Relaxed crystal structures

Co2Pd6Pt (Cmmm), relaxed in r2SCAN:
{"group": "Cmmm", "cell": {"a": 3.866, "b": 11.489, "c": 11.546}, "sites": [["Co", "2a", 0, 0, 0], ["Co", "4i", 0, 0.3316, 0], ["Pt", "4l", 0, 0.5, 0.151], ["Pd", "8n", 0, 0.1669, 0.1551], ["Pd", "4k", 0, 0, 0.3295], ["Pd", "8n", 0, 0.3353, 0.3323], ["Co", "2c", 0.5, 0, 0.5], ["Pd", "4j", 0, 0.1617, 0.5]]}
